Relaxed structures from a DFT study of the gas-phase ligand exchange AlF3 + AlCl3 → AlClF2 + AlCl2F

They can include metastable forms and fragments. Learned potentials proposed many of the starting structures.

A free molecule (1 Al and 3 F atoms, singlet), relaxed in ωB97X-D3(BJ):
4
pbc="F F F"
Al 0 0 0
F 0.053 1.193 1.117
F 0.398 -1.53 0.419
F -0.451 0.337 -1.536

A free molecule (1 Al, 1 Cl and 2 F atoms, singlet), relaxed in ωB97X-D3(BJ):
4
pbc="F F F"
Al -0.007 -0.043 -0.089
Cl 0.14 0.843 1.765
F 0.233 -1.653 -0.264
F -0.367 0.852 -1.412

A free molecule (1 Al, 2 Cl and 1 F atoms, singlet), relaxed in ωB97X-D3(BJ):
4
pbc="F F F"
Al -0.044 -0.038 -0.076
Cl 0.478 -1.257 1.505
Cl 0.331 1.99 -0.038
F -0.765 -0.696 -1.392

The products' complex (2 Al, 3 Cl and 3 F atoms, singlet), relaxed in ωB97X-D3(BJ):
8
pbc="F F F"
Al -1.357 -0.272 0.185
F 0.176 -1.147 -0.193
F -0.246 1.148 0.088
F -2.345 -0.296 -1.119
Al 1.3 0.272 -0.264
Cl 2.539 0.296 1.387
Cl -1.992 -0.63 2.113
Cl 1.926 0.629 -2.198

An intermediate (2 Al, 3 Cl and 3 F atoms, singlet), relaxed in ωB97X-D3(BJ):
8
pbc="F F F"
Al 0.258 -0.318 -1.442
F 0.868 0.646 -0.058
F 1.318 -1.515 -1.794
F -0.369 0.679 -2.579
Al -0.21 0.323 1.352
Cl 0.804 -0.775 2.78
Cl -1.324 2.008 1.792
Cl -1.346 -1.048 -0.051
